Relaxed crystal structures

YZrCN (P4/mmm), relaxed in r2SCAN:
{"group": "P4/mmm", "cell": {"a": 3.38, "c": 4.845}, "sites": [["Zr", "1a", 0, 0, 0], ["C", "1c", 0.5, 0.5, 0], ["Y", "1d", 0.5, 0.5, 0.5], ["N", "1b", 0, 0, 0.5]]}

CaZr3C2N2 (R-3m), relaxed in r2SCAN:
{"group": "R-3m", "cell": {"a": 3.319, "c": 33.186}, "sites": [["Ca", "3a", 0, 0, 0], ["Zr", "3b", 0, 0, 0.5], ["Zr", "6c", 0, 0, 0.2495], ["C", "6c", 0, 0, 0.1255], ["N", "6c", 0, 0, 0.3812]]}

SrZr3C2N2 (R-3m), relaxed in r2SCAN:
{"group": "R-3m", "cell": {"a": 3.347, "c": 34.17}, "sites": [["Sr", "3a", 0, 0, 0], ["Zr", "3b", 0, 0, 0.5], ["Zr", "6c", 0, 0, 0.2469], ["C", "6c", 0, 0, 0.1269], ["N", "6c", 0, 0, 0.3853]]}

LaZr3C2N2 (R-3m), relaxed in r2SCAN:
{"group": "R-3m", "cell": {"a": 3.364, "c": 33.944}, "sites": [["La", "3a", 0, 0, 0], ["Zr", "3b", 0, 0, 0.5], ["Zr", "6c", 0, 0, 0.2457], ["C", "6c", 0, 0, 0.1264], ["N", "6c", 0, 0, 0.3834]]}

CaHfZr2C2N2 (R3m), relaxed in r2SCAN:
{"group": "R3m", "cell": {"a": 3.305, "c": 33.11}, "sites": [["Ca", "3a", 0, 0, 0], ["C", "3a", 0, 0, 0.1246], ["Zr", "3a", 0, 0, 0.2493], ["N", "3a", 0, 0, 0.3817], ["Zr", "3a", 0, 0, 0.4994], ["N", "3a", 0, 0, 0.6188], ["Hf", "3a", 0, 0, 0.7503], ["C", "3a", 0, 0, 0.8741]]}

SrCa3Zr16C12N8 (R-3m), relaxed in r2SCAN:
{"group": "R-3m", "cell": {"a": 6.655, "c": 41.63}, "sites": [["Sr", "3a", 0, 0, 0], ["Ca", "9e", 0.5, 0, 0], ["C", "6c", 0, 0, 0.101], ["C", "18h", 0.5006, 0.4994, 0.1012], ["Zr", "6c", 0, 0, 0.1994], ["Zr", "18h", 0.5, 0.5, 0.1995], ["N", "6c", 0, 0, 0.2947], ["N", "18h", 0.4976, 0.5024, 0.2937], ["Zr", "6c", 0, 0, 0.401], ["Zr", "18h", 0.4995, 0.5005, 0.4014], ["C", "3b", 0, 0, 0.5], ["C", "9d", 0.5, 0, 0.5]]}

EuZr3C2N2 (R-3m), relaxed in r2SCAN:
{"group": "R-3m", "cell": {"a": 3.339, "c": 33.484}, "sites": [["Eu", "3a", 0, 0, 0], ["Zr", "3b", 0, 0, 0.5], ["Zr", "6c", 0, 0, 0.2476], ["C", "6c", 0, 0, 0.1258], ["N", "6c", 0, 0, 0.3817]]}

SrCa3Zr16C12N8 (R-3m), relaxed in r2SCAN:
{"group": "R-3m", "cell": {"a": 3.327, "c": 166.435}, "sites": [["Sr", "3a", 0, 0, 0], ["Ca", "3b", 0, 0, 0.5], ["Ca", "6c", 0, 0, 0.2494], ["C", "6c", 0, 0, 0.0261], ["Zr", "6c", 0, 0, 0.0507], ["N", "6c", 0, 0, 0.0743], ["Zr", "6c", 0, 0, 0.1006], ["C", "6c", 0, 0, 0.1253], ["Zr", "6c", 0, 0, 0.15], ["N", "6c", 0, 0, 0.1762], ["Zr", "6c", 0, 0, 0.1999], ["C", "6c", 0, 0, 0.2245], ["C", "6c", 0, 0, 0.2744], ["Zr", "6c", 0, 0, 0.2991], ["N", "6c", 0, 0, 0.3227], ["Zr", "6c", 0, 0, 0.3511], ["C", "6c", 0, 0, 0.3758], ["Zr", "6c", 0, 0, 0.4005], ["N", "6c", 0, 0, 0.4268], ["Zr", "6c", 0, 0, 0.4504], ["C", "6c", 0, 0, 0.475]]}
